Relaxed structures: P63/mmc MnTe(10-10) on C2/m BiSe2(10-1)

2 cells of MnTe(10-10) on 1 of BiSe2(10-1), with [1-210] along [010]; the film is strained by +2.4% and +1.2% in the plane and −1.3% along its normal. The learned potential PET-MAD placed the film on the substrate, for up to three pairs of terminations. DFT then relaxed up to 6 Å on each side of the interface, with the rest of the substrate held and the rest of the film rigid, and the same atoms of each slab alone.

The interface (16 Bi, 28 Mn, 32 Se and 28 Te atoms), relaxed in r2SCAN+rVV10:
104
Lattice="4.1622 0 0 0 13.4542 0 0 0 64" pbc="T T F"
Se 4.155 5.609 7.416
Bi 0.011 1.251 7.798
Se 4.151 12.259 8.429
Se 4.159 8.804 8.946
Bi 2.064 6.585 8.976
Se 2.091 1.563 9.657
Se 2.083 3.751 10.52
Se 0.003 9.661 11.154
Bi 2.079 11.797 11.222
Se 0.001 6.314 11.686
Se 0.001 0.224 12.242
Bi 0 3.767 12.622
Bi 2.081 7.381 13.49
Se 2.081 10.905 13.87
Se 2.081 4.823 14.442
Bi 0 12.743 14.8
Se 2.081 1.449 14.913
Se 0 7.417 15.58
Se 0 9.574 16.536
Se 2.081 2.087 17.204
Bi 0 4.247 17.317
Se 2.081 12.167 17.675
Se 2.081 6.086 18.247
Bi 2.081 9.61 18.626
Bi 0 13.224 19.495
Se 0 3.294 19.874
Se 0 10.666 20.446
Bi 2.081 5.132 20.804
Se 0 7.292 20.917
Se 2.081 13.26 21.584
Se 2.081 1.963 22.541
Se 0 7.931 23.208
Bi 2.081 10.09 23.321
Se 0 4.556 23.679
Se 0 11.929 24.251
Bi 0 1.998 24.631
Bi 2.092 5.503 25.551
Se 2.087 9.083 25.859
Se 2.087 2.965 26.499
Bi 0 10.929 26.759
Se 2.088 12.96 27.227
Se 4.158 5.646 27.677
Se 0.069 7.832 28.633
Se 2.078 12.201 29.487
Bi 4.154 0.685 30.416
Bi 2.241 6.886 30.428
Se 2.078 2.262 31.682
Se 1.806 9.138 31.719
Te 4.135 5.72 32.629
Te 0.02 12.459 32.788
Mn 2.104 4 33.75
Mn 2.017 7.558 33.797
Mn 2.114 10.719 33.824
Mn 2.091 0.79 33.867
Te 0.007 2.464 35.049
Te 4.146 9.193 35.066
Te 2.061 5.811 36.151
Te 2.077 12.52 36.202
Mn 4.152 0.745 37.395
Mn 4.148 4.146 37.379
Mn 4.141 7.458 37.389
Mn 4.151 10.855 37.409
Te 2.067 2.433 38.548
Te 2.067 9.16 38.548
Te 4.149 5.796 39.739
Te 4.149 12.523 39.739
Mn 2.068 0.751 40.901
Mn 2.066 4.114 40.902
Mn 2.068 7.478 40.901
Mn 2.066 10.841 40.902
Te 4.149 2.433 42.063
Te 4.149 9.16 42.063
Te 2.067 5.796 43.255
Te 2.067 12.523 43.255
Mn 4.15 0.751 44.416
Mn 4.147 4.114 44.417
Mn 4.15 7.478 44.416
Mn 4.147 10.841 44.417
Te 2.067 2.433 45.579
Te 2.067 9.16 45.579
Te 4.149 5.796 46.77
Te 4.149 12.523 46.77
Mn 2.068 0.751 47.932
Mn 2.066 4.114 47.932
Mn 2.068 7.478 47.932
Mn 2.066 10.841 47.932
Te 4.149 2.433 49.094
Te 4.149 9.16 49.094
Te 2.067 5.796 50.285
Te 2.067 12.523 50.285
Mn 4.148 0.737 51.508
Mn 4.145 4.136 51.511
Mn 4.148 7.464 51.508
Mn 4.145 10.863 51.511
Te 2.067 2.433 52.628
Te 2.067 9.16 52.628
Te 4.152 5.798 54.059
Te 4.152 12.525 54.059
Mn 2.076 0.932 55.077
Mn 2.073 3.938 55.072
Mn 2.076 7.659 55.077
Mn 2.073 10.665 55.072
Te 4.157 2.437 56.447
Te 4.157 9.164 56.447

The strained slab of P63/mmc MnTe(10-10) alone (28 Mn and 28 Te atoms), relaxed in r2SCAN+rVV10:
56
Lattice="4.1622 0 0 0 13.4542 0 0 0 38.4" pbc="T T F"
Te 4.154 5.795 7.373
Te 4.149 12.524 7.373
Mn 2.068 0.535 8.684
Mn 2.072 4.331 8.683
Mn 2.07 7.261 8.683
Mn 2.067 11.059 8.684
Te 4.15 2.433 9.633
Te 4.149 9.16 9.633
Te 2.069 5.795 11.078
Te 2.067 12.524 11.078
Mn 4.147 0.791 12.126
Mn 4.149 4.074 12.127
Mn 4.149 7.517 12.125
Mn 4.148 10.802 12.127
Te 2.067 2.431 13.332
Te 2.067 9.159 13.332
Te 4.149 5.795 14.524
Te 4.149 12.522 14.524
Mn 2.068 0.75 15.685
Mn 2.066 4.113 15.686
Mn 2.068 7.477 15.685
Mn 2.066 10.84 15.686
Te 4.149 2.431 16.848
Te 4.149 9.159 16.848
Te 2.067 5.795 18.039
Te 2.067 12.522 18.039
Mn 4.15 0.75 19.2
Mn 4.147 4.113 19.201
Mn 4.15 7.477 19.2
Mn 4.147 10.84 19.201
Te 2.067 2.431 20.363
Te 2.067 9.159 20.363
Te 4.149 5.795 21.554
Te 4.149 12.522 21.554
Mn 2.068 0.75 22.716
Mn 2.066 4.113 22.716
Mn 2.068 7.477 22.716
Mn 2.066 10.84 22.716
Te 4.149 2.431 23.878
Te 4.149 9.159 23.878
Te 2.067 5.795 25.069
Te 2.067 12.522 25.069
Mn 4.148 0.736 26.292
Mn 4.145 4.135 26.295
Mn 4.148 7.463 26.292
Mn 4.145 10.862 26.295
Te 2.067 2.431 27.412
Te 2.067 9.158 27.412
Te 4.152 5.797 28.843
Te 4.152 12.524 28.843
Mn 2.076 0.93 29.861
Mn 2.073 3.937 29.857
Mn 2.076 7.657 29.861
Mn 2.073 10.664 29.857
Te 4.157 2.436 31.231
Te 4.157 9.163 31.231
